Relaxed structures from a DFT study of these cases:
- an O vacancy near the interface of amorphous SiO2 on amorphous InGaZnO4 (model 2)
- an O vacancy with added F near the interface of amorphous SiO2 on amorphous InGaZnO4 (model 2)

They can include metastable forms and reference structures, such as a clean host or a free molecule. Learned potentials proposed many of the starting structures, and made any amorphous part.

A periodic cell (FGa20In20O149Si35Zn20, charge -1), relaxed in r2SCAN:
245
Lattice="11 0 0 0 11 0 0 0 26.7144" pbc="T T T"
O 6.967 1.431 0.145
In 8.391 5.765 0.09
In 10.983 9.025 0.072
O 3.506 9.064 0.137
Zn 9.012 1.14 0.227
O 7.228 3.937 0.527
Zn 10.709 3.497 0.618
O 6.706 6.906 0.73
O 6.804 9.484 0.909
O 9.736 10.534 0.997
Zn 5.906 0.178 1.053
Ga 2.529 10.523 1.109
Zn 2.659 7.57 1.247
O 9.718 7.795 1.292
Zn 2.328 2.538 1.743
O 3.956 6.243 1.674
O 4.215 0.033 1.811
O 9.51 2.388 1.766
O 1.423 9.173 1.808
O 0.995 4.058 2.019
O 9.062 5.307 2.084
O 1.61 0.838 2.164
In 8.481 9.216 2.283
Zn 10.69 6.542 2.359
Zn 10.543 0.722 2.457
In 7.876 3.416 2.589
In 5.72 6.644 2.586
O 3.547 3.332 2.923
O 1.482 6.827 2.917
In 2.834 5.239 3.181
O 6.578 1.972 3.347
O 7.463 7.623 3.457
Ga 4.541 10.245 3.484
O 8.912 10.813 3.546
O 6.738 5.052 3.639
Ga 1.59 8.578 3.641
O 3.495 8.745 3.695
O 6.348 10.175 3.748
In 0.049 3.612 3.815
Ga 8.482 5.958 3.841
Zn 4.792 2.384 4.014
O 0.131 1.631 4.233
Zn 1.89 0.82 4.304
O 9.12 4.049 4.394
O 4.433 6.253 4.392
O 10.071 6.707 4.4
O 3.843 0.616 4.505
Ga 7.332 0.66 4.457
O 0.883 10.004 4.618
O 1.532 4.638 5.062
Zn 6.875 8.664 5.124
Zn 10.055 0.082 5.159
Ga 5.708 5.135 5.336
Ga 3.684 7.705 5.429
O 1.753 7.762 5.532
O 4.53 3.639 5.57
O 8.621 1.355 5.656
O 5.005 8.996 5.929
Ga 2.737 3.606 6.127
O 6.626 6.731 6.134
O 8.309 9.537 6.1
O 6.179 0.933 6.216
O 2.299 1.798 6.249
In 0.207 6.324 6.15
In 9.024 3.265 6.439
O 7.01 4.217 6.402
In 4.31 0.035 6.518
Ga 1.052 9.464 6.472
O 10.958 10.964 6.927
O 3.942 6.642 6.975
O 9.51 5.329 7.059
O 2.669 9.864 7.237
Zn 7.883 0.386 7.313
Zn 6.159 2.656 7.251
Ga 7.723 5.809 7.332
Ga 0.852 1.481 7.418
O 10.873 3.035 7.454
Zn 5.511 7.73 7.485
O 10.836 8.296 7.452
Ga 9.008 8.821 7.614
O 2.768 4.091 7.889
O 8.045 2.265 8.135
O 1.037 6.06 8.194
Ga 2.95 5.939 8.33
O 8.166 7.399 8.432
O 4.388 0.608 8.569
Zn 0.118 4.42 8.823
O 8.353 10.126 8.789
Zn 3.324 2.476 8.852
O 5.377 3.016 8.958
O 7.223 5.194 9.038
O 5.396 8.792 8.992
O 1.647 1.403 9.075
In 3.485 9.72 9.169
Ga 0.619 7.779 9.253
O 2.55 7.731 9.491
O 4.232 5.784 9.69
Ga 8.604 2.65 9.829
Ga 5.655 4.609 9.836
Ga 8.693 6.114 9.888
O 0.492 9.546 10.03
Zn 9.792 10.491 10.058
O 9.949 1.434 10.185
O 9.475 4.33 10.2
O 10.31 7.013 10.281
In 5.243 1.31 10.438
In 6.954 8.81 10.353
Ga 0.683 1.915 10.534
O 3.657 2.628 10.822
O 0.992 3.765 10.774
Ga 3.668 7.068 11.032
O 3.443 10.602 11.046
O 7.349 2.062 11.084
O 7.877 7 11.311
O 6.051 10.567 11.311
O 8.677 9.632 11.533
Ga 2.687 3.894 11.647
O 5.991 4.641 11.623
O 5.31 7.821 11.708
In 1.536 10.056 11.776
Zn 10.576 4.648 11.967
O 2.887 5.694 12.047
O 0.925 1.076 12.129
O 2.718 8.25 12.245
In 7.619 0.326 12.419
In 9.611 7.867 12.383
Zn 6.941 3.342 12.654
In 4.396 9.592 12.694
In 6.56 6.295 12.858
O 10.828 6.272 12.923
Zn 1.607 6.883 13.232
O 0.239 9.08 13.299
O 6.185 1.775 13.436
O 2.594 3.513 13.429
O 10.356 3.388 13.623
O 8.111 4.663 13.566
O 2.411 10.426 13.833
In 1.058 2.12 13.906
O 8.853 0.525 13.956
In 4.046 5.051 14.005
O 7.999 7.584 13.995
O 5.497 10.448 14.198
F 5.2 7.7 14.343
Si 1.086 9.823 14.507
Si 9.213 4.036 14.608
Si 5.565 0.977 14.714
O 0.157 0.078 15.033
O 2.576 6.679 15.011
O 4.138 1.602 15.169
Si 9.533 10.884 15.232
O 8.371 2.97 15.506
Si 8.152 8.107 15.524
O 9.2 9.327 15.495
O 1.661 2.512 15.776
O 9.921 4.985 15.754
O 1.327 8.864 15.783
O 6.549 1.125 16.007
Si 5.279 7.848 15.957
Si 3.206 2.503 16.127
Si 2.519 7.836 16.142
O 3.942 4.023 16.159
O 6.698 8.529 16.179
O 3.949 8.677 16.238
Si 7.936 1.782 16.506
O 9.116 0.68 16.573
O 5.143 6.356 16.596
O 8.659 7.035 16.606
Si 9.482 5.756 17.115
Si 4.75 4.917 17.27
O 3.239 1.97 17.651
O 6.1 4.203 17.716
O 2.352 7.404 17.691
O 7.798 2.312 18.027
O 8.578 4.838 18.086
O 10.648 6.282 18.12
O 0.785 0.794 18.378
Si 7.441 3.797 18.522
O 3.804 5.008 18.556
Si 2.068 1.784 18.735
O 1.434 3.198 19.207
Si 2.52 7.932 19.21
O 9.912 9.779 19.236
O 2.926 9.485 19.392
Si 10.877 0.08 19.529
Si 10.866 6.572 19.709
O 2.923 1.102 19.941
O 1.125 7.56 19.921
O 3.669 7.13 20.003
O 7.273 3.805 20.124
Si 3.855 5.537 20.087
O 9.916 1.153 20.3
O 9.662 7.43 20.409
O 0.128 5.143 20.459
Si 2.563 10.631 20.491
Si 1.294 4.013 20.597
Si 9.305 9.005 20.576
O 0.966 10.585 20.638
O 5.276 5.328 20.762
O 2.691 4.782 20.908
O 7.712 9.087 20.939
Si 6.466 4.447 21.37
Si 9.416 0.615 21.756
O 1.054 2.907 21.762
O 9.835 9.999 21.808
O 7.795 0.569 21.893
O 3.224 10.464 21.928
O 7.375 5.427 22.244
Si 7.268 10.039 22.21
O 5.802 3.269 22.251
O 5.678 9.899 22.316
O 10.083 1.55 22.886
Si 4.404 10.606 22.999
Si 0.508 2.288 23.148
O 4.845 1.109 23.38
O 9.642 4.991 23.4
O 8.8 7.4 23.355
Si 8.272 5.865 23.513
Si 5.272 2.638 23.618
O 7.872 9.745 23.695
O 1.399 1.225 24.013
O 3.921 3.368 24.194
O 0.504 3.49 24.213
O 0.948 6.016 24.288
O 3.875 9.898 24.341
Si 8.874 8.659 24.375
Si 10.793 4.895 24.502
O 6.436 2.818 24.746
O 3.226 7.343 24.816
O 10.317 9.145 24.835
O 7.565 5.621 24.916
Si 2.058 6.381 25.408
Si 3.995 8.668 25.372
O 5.581 8.346 25.456
Si 1.195 1.27 25.642
Si 3.444 3.523 25.731
O 8.154 8.187 25.779
O 2.745 4.963 25.935
O 10.237 4.899 26.046
O 10.767 1.828 26.166
O 2.358 2.366 26.256
O 1.526 10.815 26.257
Si 6.354 2.894 26.371
Si 6.739 8.26 26.549
O 1.299 7.157 26.601
O 4.748 3.167 26.669

A periodic cell (FGa20In20O149Si35Zn20, net moment 1 μB), relaxed in r2SCAN:
245
Lattice="11 0 0 0 11 0 0 0 26.7144" pbc="T T T"
In 8.397 5.767 0.086
In 10.99 9.033 0.074
Zn 9.023 1.158 0.238
O 6.984 1.436 0.154
O 3.523 9.043 0.16
O 7.248 3.936 0.529
Zn 10.73 3.51 0.616
O 6.705 6.891 0.741
O 6.803 9.472 0.905
Zn 5.899 0.159 0.988
O 9.742 10.547 0.998
Ga 2.544 10.513 1.112
Zn 2.656 7.553 1.241
O 9.731 7.816 1.308
Zn 2.354 2.544 1.73
O 3.957 6.235 1.683
O 4.229 0.046 1.794
O 9.539 2.409 1.789
O 1.436 9.171 1.815
O 1.02 4.069 2.015
O 9.075 5.326 2.092
O 1.624 0.843 2.16
In 8.488 9.237 2.277
Zn 10.7 6.562 2.363
Zn 10.564 0.729 2.451
In 7.894 3.439 2.589
In 5.719 6.656 2.59
O 1.487 6.83 2.938
O 3.534 3.324 2.963
In 2.837 5.24 3.185
O 6.603 2.006 3.366
O 7.467 7.644 3.454
Ga 4.566 10.264 3.466
O 8.936 10.833 3.544
O 6.751 5.069 3.644
Ga 1.622 8.587 3.639
O 3.53 8.758 3.699
In 0.055 3.613 3.795
Ga 8.489 5.987 3.839
O 6.369 10.199 3.751
Zn 4.82 2.402 4.019
Zn 1.919 0.831 4.263
O 0.164 1.643 4.251
Ga 7.362 0.679 4.441
O 9.144 4.076 4.408
O 4.439 6.26 4.405
O 10.067 6.741 4.424
O 3.861 0.633 4.487
O 0.914 10.018 4.612
O 1.538 4.642 5.075
Zn 6.885 8.688 5.111
Zn 10.082 0.107 5.153
Ga 5.726 5.152 5.333
Ga 3.717 7.723 5.436
O 1.79 7.778 5.538
O 4.561 3.65 5.595
O 8.637 1.37 5.657
O 5.026 9.024 5.95
Ga 2.76 3.617 6.126
In 0.238 6.328 6.128
O 6.65 6.753 6.12
O 8.313 9.585 6.084
O 6.181 0.972 6.23
O 2.358 1.801 6.277
In 9.042 3.276 6.433
O 7.032 4.241 6.411
In 4.306 0.084 6.503
Ga 1.09 9.484 6.452
O 10.979 10.972 6.93
O 3.989 6.67 7
O 9.543 5.33 7.118
O 2.691 9.896 7.245
Zn 7.87 0.415 7.291
Zn 6.149 2.698 7.263
Ga 7.734 5.817 7.316
Ga 0.885 1.487 7.405
O 10.894 3.032 7.44
O 10.876 8.324 7.435
Zn 5.559 7.764 7.482
Ga 9.061 8.855 7.557
O 2.792 4.109 7.893
O 8.038 2.295 8.137
O 1.081 6.099 8.173
Ga 2.982 5.956 8.33
O 8.218 7.43 8.36
O 4.41 0.641 8.575
Zn 0.127 4.457 8.755
O 8.389 10.145 8.769
Zn 3.333 2.496 8.857
O 5.403 3.063 9.003
O 5.429 8.781 9.03
O 1.653 1.417 9.085
O 7.199 5.276 9.06
Ga 0.682 7.823 9.211
In 3.532 9.734 9.155
O 2.594 7.766 9.511
Ga 8.573 2.735 9.821
O 4.198 5.776 9.754
Ga 8.759 6.185 9.788
Ga 5.662 4.655 9.889
O 0.535 9.585 10.019
Zn 9.866 10.572 9.99
O 9.909 1.509 10.19
O 9.463 4.402 10.18
O 10.377 7.062 10.241
In 7.07 8.972 10.252
In 5.246 1.339 10.437
Ga 0.655 1.965 10.503
O 0.974 3.821 10.691
O 3.672 2.673 10.846
O 3.517 10.635 11.041
O 7.321 2.196 11.113
Ga 3.706 7.083 11.078
O 7.954 7.166 11.158
O 6.129 10.628 11.31
O 8.768 9.756 11.503
Ga 2.646 3.94 11.581
O 5.927 4.783 11.724
In 1.593 10.123 11.742
O 5.333 7.836 11.812
Zn 10.569 4.689 11.917
O 0.874 1.086 12.085
O 2.905 5.71 12.122
O 2.745 8.287 12.243
In 9.699 7.976 12.259
In 7.709 0.448 12.374
Zn 6.791 3.394 12.723
In 6.767 6.44 12.687
In 4.445 9.639 12.692
O 10.786 6.311 12.877
Zn 1.532 6.998 13.149
O 2.273 3.499 13.319
O 0.317 9.073 13.292
O 6.199 1.756 13.478
O 10.203 3.452 13.566
O 7.953 4.778 13.616
O 2.461 10.47 13.795
O 9.006 0.693 13.864
In 0.833 2.096 13.89
O 8.095 7.659 13.877
In 3.521 4.928 14.18
O 5.548 10.405 14.232
F 5.388 6.911 14.409
Si 1.157 9.848 14.483
Si 9.09 4.09 14.588
Si 5.596 0.933 14.756
O 0.201 0.08 15.007
O 2.366 6.569 15.022
O 4.155 1.549 15.198
Si 9.562 10.984 15.168
O 8.215 3.011 15.431
Si 8.205 8.141 15.42
O 9.087 9.475 15.401
O 1.631 2.453 15.706
O 9.843 4.942 15.77
O 1.421 8.899 15.761
Si 5.346 7.521 15.935
O 4.036 8.425 15.927
O 6.582 1.081 16.054
Si 3.143 2.368 16.145
Si 2.528 7.779 16.098
O 6.702 8.323 16.069
O 3.825 3.928 16.233
O 9.195 0.807 16.5
Si 7.948 1.831 16.497
O 8.899 7.178 16.489
O 5.15 6.176 16.797
Si 9.41 5.784 17.091
Si 4.645 4.745 17.4
O 3.143 1.826 17.655
O 2.451 7.434 17.666
O 5.909 3.91 17.872
O 8.24 5.039 17.924
O 7.93 2.394 18.011
O 10.561 6.127 18.177
O 0.723 0.737 18.424
Si 7.386 3.814 18.53
O 3.653 4.914 18.634
Si 2.005 1.716 18.786
O 1.416 3.154 19.24
Si 2.522 7.89 19.221
O 9.854 9.726 19.279
O 2.935 9.434 19.441
Si 10.834 0.011 19.582
Si 10.831 6.502 19.74
O 1.091 7.504 19.839
O 2.872 1.05 19.987
O 3.621 7.057 20.049
O 7.354 3.848 20.139
Si 3.799 5.464 20.156
O 9.898 1.097 20.36
O 0.12 5.096 20.514
O 9.649 7.374 20.45
Si 2.535 10.573 20.539
Si 1.269 3.95 20.646
Si 9.271 8.946 20.628
O 5.261 5.252 20.731
O 0.938 10.485 20.66
O 2.662 4.708 21.01
O 7.679 9.022 20.986
Si 6.485 4.441 21.376
Si 9.385 0.56 21.811
O 1.001 2.822 21.774
O 7.763 0.517 21.917
O 9.804 9.943 21.854
O 3.186 10.432 21.98
O 5.848 3.244 22.25
Si 7.23 9.992 22.244
O 7.345 5.46 22.253
O 5.64 9.86 22.335
O 10.045 1.493 22.947
Si 4.386 10.595 23.027
Si 0.47 2.243 23.18
O 4.847 1.1 23.369
O 9.623 4.977 23.398
O 8.816 7.392 23.371
Si 8.262 5.865 23.52
Si 5.292 2.624 23.615
O 7.831 9.713 23.732
O 1.39 1.202 24.035
O 3.943 3.364 24.188
O 0.482 3.473 24.212
O 0.941 6.001 24.282
Si 8.87 8.65 24.394
O 3.882 9.915 24.391
Si 10.782 4.884 24.495
O 6.45 2.801 24.748
O 3.215 7.347 24.814
O 10.306 9.162 24.847
O 7.553 5.614 24.92
Si 2.051 6.374 25.401
Si 3.999 8.655 25.386
O 5.583 8.32 25.458
Si 1.208 1.261 25.662
Si 3.461 3.523 25.723
O 8.163 8.154 25.798
O 2.749 4.958 25.923
O 10.234 4.897 26.043
O 10.788 1.831 26.193
O 2.381 2.359 26.257
O 1.535 10.803 26.271
Si 6.369 2.897 26.372
O 1.294 7.147 26.6
Si 6.739 8.239 26.553
O 4.763 3.177 26.67

A periodic cell (FGa20In20O149Si35Zn20, charge -1), relaxed in r2SCAN:
245
Lattice="11 0 0 0 11 0 0 0 26.7144" pbc="T T T"
O 6.965 1.43 0.139
In 8.39 5.765 0.086
In 10.98 9.023 0.066
O 3.503 9.061 0.133
Zn 9.009 1.138 0.222
O 7.226 3.936 0.523
Zn 10.706 3.495 0.613
O 6.704 6.905 0.726
O 6.8 9.483 0.905
Zn 5.904 0.178 1.048
O 9.733 10.532 0.992
Ga 2.526 10.52 1.104
Zn 2.656 7.568 1.242
O 9.715 7.793 1.286
Zn 2.325 2.536 1.738
O 3.954 6.241 1.669
O 4.212 0.031 1.805
O 9.507 2.386 1.761
O 1.42 9.171 1.803
O 0.992 4.056 2.014
O 9.06 5.305 2.08
O 1.607 0.836 2.159
In 8.478 9.214 2.277
Zn 10.688 6.54 2.354
Zn 10.541 0.72 2.452
In 7.874 3.414 2.585
In 5.717 6.643 2.581
O 3.545 3.33 2.918
O 1.48 6.825 2.912
In 2.832 5.237 3.176
O 6.575 1.97 3.342
O 7.461 7.621 3.453
Ga 4.538 10.243 3.479
O 8.91 10.81 3.541
O 6.736 5.05 3.634
Ga 1.587 8.576 3.636
O 3.493 8.743 3.69
O 6.346 10.174 3.743
In 0.046 3.611 3.81
Ga 8.48 5.956 3.837
Zn 4.789 2.382 4.008
O 0.129 1.629 4.228
Zn 1.888 0.818 4.299
O 9.118 4.046 4.389
O 4.43 6.251 4.388
O 10.068 6.705 4.395
O 3.841 0.614 4.5
Ga 7.33 0.658 4.452
O 0.88 10.002 4.613
O 1.53 4.635 5.057
Zn 6.873 8.662 5.119
Zn 10.053 0.08 5.154
Ga 5.706 5.132 5.332
Ga 3.682 7.704 5.424
O 1.75 7.76 5.527
O 4.528 3.638 5.565
O 8.619 1.353 5.651
O 5.003 8.994 5.924
Ga 2.735 3.603 6.122
In 0.205 6.322 6.146
O 6.624 6.729 6.129
O 8.307 9.535 6.095
O 6.177 0.931 6.211
O 2.297 1.796 6.244
In 9.022 3.263 6.434
O 7.008 4.214 6.398
In 4.307 0.033 6.513
Ga 1.05 9.462 6.467
O 10.956 10.962 6.922
O 3.94 6.64 6.97
O 9.508 5.327 7.055
Zn 6.157 2.653 7.247
O 2.667 9.862 7.232
Zn 7.881 0.383 7.308
Ga 7.721 5.806 7.328
Ga 0.85 1.479 7.413
O 10.834 8.294 7.447
O 10.87 3.033 7.45
Zn 5.509 7.728 7.48
Ga 9.006 8.818 7.609
O 2.766 4.089 7.885
O 8.043 2.263 8.13
O 1.035 6.058 8.19
Ga 2.948 5.937 8.325
O 8.164 7.396 8.427
O 4.386 0.606 8.564
Zn 3.322 2.474 8.848
Zn 0.116 4.418 8.819
O 8.351 10.124 8.784
O 5.375 3.013 8.954
O 7.221 5.192 9.034
O 5.394 8.79 8.988
O 1.645 1.401 9.071
Ga 0.617 7.777 9.249
In 3.483 9.718 9.164
O 2.548 7.729 9.487
O 4.23 5.781 9.686
Ga 8.602 2.648 9.825
Ga 5.653 4.606 9.832
Ga 8.691 6.112 9.883
O 0.491 9.544 10.026
Zn 9.791 10.489 10.052
O 9.947 1.432 10.181
O 9.473 4.328 10.195
O 10.309 7.011 10.276
In 6.952 8.808 10.348
In 5.241 1.307 10.433
Ga 0.681 1.913 10.53
O 3.655 2.626 10.818
O 0.99 3.763 10.769
Ga 3.666 7.066 11.027
O 3.442 10.6 11.041
O 7.347 2.061 11.079
O 7.875 6.998 11.307
O 6.05 10.565 11.307
O 8.676 9.63 11.528
Ga 2.686 3.893 11.643
O 5.989 4.639 11.619
O 5.309 7.818 11.704
In 1.535 10.055 11.772
Zn 10.574 4.646 11.963
O 2.885 5.692 12.042
O 0.923 1.074 12.125
O 2.717 8.248 12.241
In 7.618 0.324 12.414
In 9.609 7.865 12.378
Zn 6.938 3.339 12.65
In 4.394 9.59 12.689
In 6.559 6.293 12.853
O 10.826 6.27 12.919
Zn 1.606 6.881 13.229
O 0.237 9.078 13.295
O 6.184 1.772 13.431
O 2.591 3.511 13.424
O 10.354 3.386 13.619
O 8.108 4.66 13.563
O 2.409 10.425 13.829
In 1.057 2.118 13.902
O 8.85 0.521 13.953
In 4.044 5.049 14
O 7.998 7.583 13.991
O 5.495 10.445 14.194
F 5.2 7.697 14.338
Si 1.083 9.822 14.503
Si 9.211 4.033 14.604
Si 5.563 0.973 14.71
O 0.155 0.077 15.029
O 2.574 6.677 15.007
O 4.136 1.599 15.164
Si 9.53 10.882 15.229
O 8.369 2.967 15.502
Si 8.15 8.104 15.521
O 9.199 9.324 15.493
O 9.919 4.983 15.75
O 1.66 2.511 15.772
O 1.326 8.863 15.779
O 6.546 1.122 16.003
Si 5.278 7.846 15.952
Si 3.205 2.501 16.122
Si 2.518 7.835 16.138
O 3.943 4.02 16.154
O 6.697 8.528 16.174
O 3.948 8.675 16.233
Si 7.934 1.779 16.502
O 9.113 0.678 16.569
O 5.143 6.354 16.591
O 8.655 7.031 16.602
Si 9.48 5.753 17.111
Si 4.749 4.916 17.266
O 3.237 1.967 17.647
O 6.098 4.203 17.718
O 2.351 7.404 17.688
O 7.793 2.309 18.023
O 8.579 4.834 18.082
O 10.646 6.281 18.116
O 0.783 0.792 18.372
Si 7.441 3.795 18.519
O 3.798 5.008 18.549
Si 2.065 1.782 18.73
O 1.43 3.196 19.201
Si 2.519 7.931 19.207
O 9.909 9.777 19.231
O 2.926 9.484 19.391
Si 10.874 0.078 19.524
Si 10.864 6.571 19.705
O 2.92 1.101 19.937
O 1.123 7.559 19.917
O 3.666 7.127 20
O 7.277 3.803 20.123
Si 3.853 5.534 20.081
O 9.914 1.152 20.294
O 9.66 7.428 20.404
O 0.127 5.142 20.455
Si 2.56 10.63 20.488
Si 1.291 4.011 20.592
Si 9.302 9.004 20.571
O 0.963 10.583 20.633
O 5.275 5.323 20.751
O 2.69 4.777 20.902
O 7.709 9.085 20.933
Si 6.464 4.445 21.365
Si 9.413 0.613 21.751
O 1.05 2.905 21.757
O 9.831 9.998 21.803
O 7.792 0.567 21.886
O 3.219 10.468 21.926
O 5.798 3.267 22.245
O 7.369 5.426 22.242
Si 7.264 10.038 22.204
O 5.674 9.899 22.309
O 10.079 1.549 22.88
Si 4.401 10.606 22.996
Si 0.504 2.287 23.142
O 8.796 7.399 23.35
O 4.845 1.107 23.38
O 9.637 4.99 23.395
Si 8.268 5.864 23.509
Si 5.27 2.637 23.614
O 7.867 9.743 23.689
O 1.395 1.223 24.008
O 3.918 3.367 24.189
O 0.5 3.489 24.208
O 0.944 6.014 24.283
O 3.873 9.895 24.336
Si 8.87 8.659 24.37
Si 10.79 4.893 24.497
O 6.434 2.82 24.741
O 3.223 7.341 24.811
O 10.313 9.145 24.83
O 7.562 5.622 24.913
Si 2.054 6.379 25.402
Si 3.992 8.665 25.367
O 5.578 8.344 25.452
Si 1.192 1.268 25.637
Si 3.442 3.521 25.726
O 8.15 8.188 25.774
O 2.742 4.961 25.93
O 10.234 4.897 26.041
O 10.764 1.827 26.161
O 2.356 2.364 26.251
O 1.523 10.813 26.252
Si 6.352 2.893 26.366
Si 6.736 8.259 26.545
O 1.296 7.155 26.596
O 4.746 3.165 26.664

A periodic cell (FGa20In20O149Si35Zn20, charge +1), relaxed in r2SCAN:
245
Lattice="11 0 0 0 11 0 0 0 26.7144" pbc="T T T"
In 0.007 9.035 0.047
In 8.453 5.82 0.123
O 3.524 9.067 0.127
Zn 9.053 1.16 0.224
O 7.014 1.487 0.16
Zn 10.761 3.512 0.596
O 7.252 3.99 0.575
O 6.744 6.938 0.759
Zn 5.91 0.202 0.945
O 6.793 9.5 0.935
O 9.758 10.538 0.997
Ga 2.56 10.521 1.078
Zn 2.69 7.567 1.222
O 9.745 7.784 1.276
Zn 2.387 2.541 1.707
O 3.972 6.247 1.701
O 4.253 0.04 1.782
O 9.582 2.413 1.809
O 1.475 9.17 1.818
O 1.051 4.07 2.01
O 9.113 5.322 2.122
O 1.649 0.841 2.15
In 8.5 9.203 2.26
Zn 10.589 0.701 2.434
Zn 10.732 6.559 2.361
In 7.909 3.429 2.584
In 5.749 6.644 2.591
O 3.536 3.301 2.994
O 1.504 6.828 2.972
In 2.848 5.227 3.176
O 6.628 1.969 3.352
Ga 4.586 10.262 3.445
O 7.484 7.629 3.485
O 8.958 10.778 3.548
Ga 1.663 8.585 3.636
O 6.771 5.057 3.668
In 0.05 3.561 3.751
Ga 8.509 5.976 3.847
O 3.566 8.755 3.759
O 6.364 10.148 3.836
Zn 4.85 2.373 4.018
Zn 1.943 0.792 4.233
O 0.181 1.599 4.251
Ga 7.393 0.631 4.401
O 9.161 4.054 4.416
O 4.468 6.252 4.419
O 10.074 6.742 4.446
O 3.884 0.609 4.486
O 0.951 9.985 4.637
O 1.541 4.591 5.071
Zn 10.111 0.084 5.152
Zn 6.867 8.643 5.169
Ga 5.732 5.139 5.35
Ga 3.747 7.701 5.464
O 8.623 1.312 5.647
O 4.579 3.617 5.602
O 1.816 7.753 5.594
Ga 2.767 3.522 6.071
In 0.263 6.277 6.095
O 5.025 8.976 6.111
O 8.284 9.56 6.143
O 6.655 6.764 6.208
O 6.139 0.977 6.277
O 2.392 1.706 6.277
In 9.015 3.226 6.4
O 7.03 4.233 6.432
In 4.284 0.073 6.531
Ga 1.129 9.434 6.478
O 10.98 10.897 6.944
O 3.991 6.582 7.001
O 9.553 5.292 7.14
Zn 7.818 0.392 7.277
Zn 6.112 2.695 7.294
O 10.891 2.934 7.349
Ga 7.755 5.794 7.335
O 2.689 9.907 7.33
Ga 0.912 1.407 7.403
O 10.882 8.277 7.49
Zn 5.495 7.685 7.619
Ga 9.1 8.864 7.578
O 2.764 3.984 7.85
O 8.005 2.28 8.113
Ga 2.943 5.789 8.229
O 1.059 6.031 8.18
O 8.3 7.449 8.498
Zn 0.071 4.368 8.611
O 4.533 0.507 8.692
O 8.41 10.156 8.798
Zn 3.365 2.459 8.935
O 1.711 1.347 9.078
O 5.354 3.015 9.051
O 7.117 5.323 9.053
Ga 0.603 7.747 9.228
In 3.572 9.699 9.228
O 2.501 7.782 9.439
O 5.352 8.449 9.359
O 4.136 5.707 9.71
Ga 8.564 2.635 9.799
Ga 5.634 4.613 9.904
Ga 8.664 6.104 9.873
O 9.966 1.488 10.057
O 9.418 4.344 10.116
O 0.464 9.441 10.137
Zn 9.896 10.569 10.065
In 7.232 8.922 10.16
O 10.434 6.84 10.426
Ga 0.685 1.967 10.463
O 1.059 3.803 10.511
In 5.189 1.204 10.62
Ga 3.364 6.95 10.869
O 3.655 2.609 10.958
O 7.331 1.964 11.067
O 3.554 10.584 11.172
O 7.902 7.107 11.268
O 6.114 10.321 11.407
Zn 10.874 5.029 11.46
O 8.834 9.675 11.552
Ga 2.661 3.906 11.68
O 6.008 4.727 11.7
In 1.598 10.102 11.781
O 0.769 1.007 12.005
O 2.679 5.702 11.978
O 2.878 8.259 12.175
In 7.634 0.261 12.432
In 9.738 7.86 12.386
Zn 6.866 3.265 12.61
In 4.534 9.437 12.832
In 6.917 6.199 12.897
O 0.003 6.071 13.052
O 1.898 3.504 13.248
Zn 1.785 6.993 13.242
O 5.989 1.733 13.285
O 0.337 8.952 13.312
O 5.35 7.532 13.431
O 8.199 4.471 13.466
In 1.085 1.714 13.949
O 2.082 10.71 13.918
O 8.37 7.42 13.972
O 8.644 0.613 14.077
O 10.377 3.123 14.129
O 5.355 10.508 14.299
Si 5.343 1.065 14.639
Si 0.912 9.819 14.599
Si 9.085 3.89 14.706
In 0.88 4.687 14.668
F 6.087 5.759 14.808
O 3.861 1.691 14.942
O 10.893 10.995 15.146
O 1.943 6.426 15.179
Si 5.216 7.308 15.165
O 3.798 8.245 15.188
Si 9.249 10.912 15.368
Si 8.065 7.992 15.477
O 8.92 9.357 15.582
O 1.639 2.94 15.698
O 8.084 3.108 15.672
O 9.902 5.005 15.735
O 6.486 8.193 15.693
O 1.328 8.87 15.8
O 6.231 1.321 15.975
Si 2.489 7.736 16.028
Si 3.191 2.627 16.092
O 4.128 3.927 16.22
O 4.653 6.443 16.492
Si 7.606 1.869 16.601
O 8.784 0.752 16.66
O 8.55 6.995 16.65
Si 9.448 5.775 17.162
Si 4.704 5.031 17.256
O 3.053 1.834 17.48
O 2.617 7.68 17.617
O 6.184 4.704 17.789
O 7.392 2.405 18.098
O 8.718 4.705 18.095
O 10.667 6.347 18.055
O 0.707 0.807 18.357
Si 7.373 3.95 18.573
O 3.75 4.987 18.558
Si 1.996 1.789 18.69
O 1.407 3.227 19.146
Si 2.628 8.025 19.192
O 9.892 9.8 19.241
O 3.038 9.554 19.487
Si 10.856 0.092 19.55
Si 10.915 6.632 19.662
O 1.175 7.624 19.765
O 2.9 1.173 19.884
O 3.685 7.133 20.003
Si 3.83 5.536 20.085
O 7.311 3.962 20.174
O 9.904 1.174 20.314
O 0.148 5.194 20.389
O 9.716 7.459 20.393
Si 2.587 10.722 20.517
Si 1.275 4.027 20.558
Si 9.307 9.021 20.588
O 0.986 10.614 20.622
O 5.223 5.319 20.806
O 2.664 4.781 20.904
O 7.718 9.076 20.957
Si 6.45 4.512 21.427
O 1 2.924 21.72
Si 9.401 0.63 21.769
O 9.843 10.019 21.811
O 7.782 0.574 21.883
O 3.226 10.674 21.971
Si 7.25 10.048 22.205
O 5.854 3.269 22.269
O 7.304 5.515 22.328
O 5.657 9.918 22.292
O 10.07 1.56 22.902
Si 4.43 10.661 23.024
Si 0.495 2.309 23.127
O 9.611 5.016 23.418
O 8.824 7.44 23.384
O 4.956 1.112 23.494
Si 5.335 2.665 23.65
Si 8.262 5.92 23.558
O 7.85 9.772 23.696
O 1.405 1.258 23.998
O 3.964 3.383 24.201
O 0.497 3.513 24.193
O 0.942 6.037 24.287
O 3.881 9.9 24.33
Si 8.876 8.714 24.382
Si 10.787 4.914 24.494
O 6.49 2.909 24.777
O 3.235 7.345 24.813
O 10.32 9.217 24.832
O 7.585 5.696 24.98
Si 2.062 6.386 25.397
Si 4.01 8.67 25.354
O 5.594 8.349 25.462
Si 1.218 1.284 25.624
Si 3.473 3.541 25.728
O 8.173 8.262 25.805
O 2.75 4.971 25.934
O 10.261 4.912 26.054
O 10.797 1.844 26.176
O 1.541 10.826 26.246
O 2.39 2.372 26.255
Si 6.388 2.955 26.395
O 1.313 7.165 26.605
Si 6.75 8.281 26.556
O 4.772 3.197 26.69
